Relaxed structures from a DFT study of a single Cu adatom on Cu(100) with Sn in a quarter of its top layer

They can include metastable forms and reference structures, such as a clean host or a free molecule. Learned potentials proposed many of the starting structures, and made any amorphous part.

A clean slab (Cu76Sn4), relaxed in r2SCAN+rVV10 with the first 32 atoms held:
80
Lattice="10.0709 0 0 0 10.0709 0 0 0 22.6" pbc="T T F"
Cu 0 0 2
Cu 2.518 0 2
Cu 5.035 0 2
Cu 7.553 0 2
Cu 0 2.518 2
Cu 2.518 2.518 2
Cu 5.035 2.518 2
Cu 7.553 2.518 2
Cu 0 5.035 2
Cu 2.518 5.035 2
Cu 5.035 5.035 2
Cu 7.553 5.035 2
Cu 0 7.553 2
Cu 2.518 7.553 2
Cu 5.035 7.553 2
Cu 7.553 7.553 2
Cu 1.259 1.259 3.78
Cu 3.776 1.259 3.78
Cu 6.294 1.259 3.78
Cu 8.812 1.259 3.78
Cu 1.259 3.776 3.78
Cu 3.776 3.776 3.78
Cu 6.294 3.776 3.78
Cu 8.812 3.776 3.78
Cu 1.259 6.294 3.78
Cu 3.776 6.294 3.78
Cu 6.294 6.294 3.78
Cu 8.812 6.294 3.78
Cu 1.259 8.812 3.78
Cu 3.776 8.812 3.78
Cu 6.294 8.812 3.78
Cu 8.812 8.812 3.78
Cu 0 0 5.571
Cu 2.518 0 5.566
Cu 5.035 0 5.571
Cu 7.553 0 5.566
Cu 0 2.518 5.566
Cu 2.518 2.518 5.573
Cu 5.035 2.518 5.566
Cu 7.553 2.518 5.573
Cu 0 5.035 5.571
Cu 2.518 5.035 5.566
Cu 5.035 5.035 5.571
Cu 7.553 5.035 5.566
Cu 0 7.553 5.566
Cu 2.518 7.553 5.573
Cu 5.035 7.553 5.566
Cu 7.553 7.553 5.573
Cu 1.254 1.254 7.351
Cu 3.782 1.254 7.351
Cu 6.289 1.254 7.351
Cu 8.817 1.254 7.351
Cu 1.254 3.782 7.351
Cu 3.782 3.782 7.351
Cu 6.289 3.782 7.351
Cu 8.817 3.782 7.351
Cu 1.254 6.289 7.351
Cu 3.782 6.289 7.351
Cu 6.289 6.289 7.351
Cu 8.817 6.289 7.351
Cu 1.254 8.817 7.351
Cu 3.782 8.817 7.351
Cu 6.289 8.817 7.351
Cu 8.817 8.817 7.351
Cu 2.518 0 9.108
Cu 7.553 0 9.108
Cu 0 2.518 9.108
Cu 2.518 2.518 9.102
Cu 5.035 2.518 9.108
Cu 7.553 2.518 9.102
Cu 2.518 5.035 9.108
Cu 7.553 5.035 9.108
Cu 0 7.553 9.108
Cu 2.518 7.553 9.102
Cu 5.035 7.553 9.108
Cu 7.553 7.553 9.102
Sn 0 0 9.66
Sn 5.035 0 9.66
Sn 0 5.035 9.66
Sn 5.035 5.035 9.66

A clean slab (Cu76Sn4), relaxed in PBEsol with the first 32 atoms held:
80
Lattice="10.08 0 0 0 10.08 0 0 0 22.6203" pbc="T T F"
Cu 0 0 2.002
Cu 2.52 0 2.002
Cu 5.04 0 2.002
Cu 7.56 0 2.002
Cu 0 2.52 2.002
Cu 2.52 2.52 2.002
Cu 5.04 2.52 2.002
Cu 7.56 2.52 2.002
Cu 0 5.04 2.002
Cu 2.52 5.04 2.002
Cu 5.04 5.04 2.002
Cu 7.56 5.04 2.002
Cu 0 7.56 2.002
Cu 2.52 7.56 2.002
Cu 5.04 7.56 2.002
Cu 7.56 7.56 2.002
Cu 1.26 1.26 3.784
Cu 3.78 1.26 3.784
Cu 6.3 1.26 3.784
Cu 8.82 1.26 3.784
Cu 1.26 3.78 3.784
Cu 3.78 3.78 3.784
Cu 6.3 3.78 3.784
Cu 8.82 3.78 3.784
Cu 1.26 6.3 3.784
Cu 3.78 6.3 3.784
Cu 6.3 6.3 3.784
Cu 8.82 6.3 3.784
Cu 1.26 8.82 3.784
Cu 3.78 8.82 3.784
Cu 6.3 8.82 3.784
Cu 8.82 8.82 3.784
Cu 0 0 5.575
Cu 2.52 0 5.568
Cu 5.04 0 5.575
Cu 7.56 0 5.568
Cu 0 2.52 5.568
Cu 2.52 2.52 5.574
Cu 5.04 2.52 5.568
Cu 7.56 2.52 5.574
Cu 0 5.04 5.575
Cu 2.52 5.04 5.568
Cu 5.04 5.04 5.575
Cu 7.56 5.04 5.568
Cu 0 7.56 5.568
Cu 2.52 7.56 5.574
Cu 5.04 7.56 5.568
Cu 7.56 7.56 5.574
Cu 1.255 1.255 7.354
Cu 3.785 1.255 7.354
Cu 6.295 1.255 7.354
Cu 8.825 1.255 7.354
Cu 1.255 3.785 7.354
Cu 3.785 3.785 7.354
Cu 6.295 3.785 7.354
Cu 8.825 3.785 7.354
Cu 1.255 6.295 7.354
Cu 3.785 6.295 7.354
Cu 6.295 6.295 7.354
Cu 8.825 6.295 7.354
Cu 1.255 8.825 7.354
Cu 3.785 8.825 7.354
Cu 6.295 8.825 7.354
Cu 8.825 8.825 7.354
Cu 2.52 0 9.11
Cu 7.56 0 9.11
Cu 0 2.52 9.11
Cu 2.52 2.52 9.101
Cu 5.04 2.52 9.11
Cu 7.56 2.52 9.101
Cu 2.52 5.04 9.11
Cu 7.56 5.04 9.11
Cu 0 7.56 9.11
Cu 2.52 7.56 9.101
Cu 5.04 7.56 9.11
Cu 7.56 7.56 9.101
Sn 0 0 9.654
Sn 5.04 0 9.654
Sn 0 5.04 9.654
Sn 5.04 5.04 9.654

A clean slab (Cu76Sn4), relaxed in RPBE with the first 32 atoms held:
80
Lattice="10.3891 0 0 0 10.3891 0 0 0 23.3142" pbc="T T F"
Cu 0 0 2.063
Cu 2.597 0 2.063
Cu 5.194 0 2.063
Cu 7.792 0 2.063
Cu 0 2.597 2.063
Cu 2.597 2.597 2.063
Cu 5.194 2.597 2.063
Cu 7.792 2.597 2.063
Cu 0 5.194 2.063
Cu 2.597 5.194 2.063
Cu 5.194 5.194 2.063
Cu 7.792 5.194 2.063
Cu 0 7.792 2.063
Cu 2.597 7.792 2.063
Cu 5.194 7.792 2.063
Cu 7.792 7.792 2.063
Cu 1.299 1.299 3.9
Cu 3.896 1.299 3.9
Cu 6.493 1.299 3.9
Cu 9.09 1.299 3.9
Cu 1.299 3.896 3.9
Cu 3.896 3.896 3.9
Cu 6.493 3.896 3.9
Cu 9.09 3.896 3.9
Cu 1.299 6.493 3.9
Cu 3.896 6.493 3.9
Cu 6.493 6.493 3.9
Cu 9.09 6.493 3.9
Cu 1.299 9.09 3.9
Cu 3.896 9.09 3.9
Cu 6.493 9.09 3.9
Cu 9.09 9.09 3.9
Cu 0 0 5.747
Cu 2.597 0 5.738
Cu 5.194 0 5.747
Cu 7.792 0 5.738
Cu 0 2.597 5.738
Cu 2.597 2.597 5.747
Cu 5.194 2.597 5.738
Cu 7.792 2.597 5.747
Cu 0 5.194 5.747
Cu 2.597 5.194 5.738
Cu 5.194 5.194 5.747
Cu 7.792 5.194 5.738
Cu 0 7.792 5.738
Cu 2.597 7.792 5.747
Cu 5.194 7.792 5.738
Cu 7.792 7.792 5.747
Cu 1.292 1.292 7.58
Cu 3.902 1.292 7.58
Cu 6.487 1.292 7.58
Cu 9.097 1.292 7.58
Cu 1.292 3.902 7.58
Cu 3.902 3.902 7.58
Cu 6.487 3.902 7.58
Cu 9.097 3.902 7.58
Cu 1.292 6.487 7.58
Cu 3.902 6.487 7.58
Cu 6.487 6.487 7.58
Cu 9.097 6.487 7.58
Cu 1.292 9.097 7.58
Cu 3.902 9.097 7.58
Cu 6.487 9.097 7.58
Cu 9.097 9.097 7.58
Cu 2.597 0 9.386
Cu 7.792 0 9.386
Cu 0 2.597 9.386
Cu 2.597 2.597 9.37
Cu 5.194 2.597 9.386
Cu 7.792 2.597 9.37
Cu 2.597 5.194 9.386
Cu 7.792 5.194 9.386
Cu 0 7.792 9.386
Cu 2.597 7.792 9.37
Cu 5.194 7.792 9.386
Cu 7.792 7.792 9.37
Sn 0 0 9.948
Sn 5.194 0 9.948
Sn 0 5.194 9.948
Sn 5.194 5.194 9.948
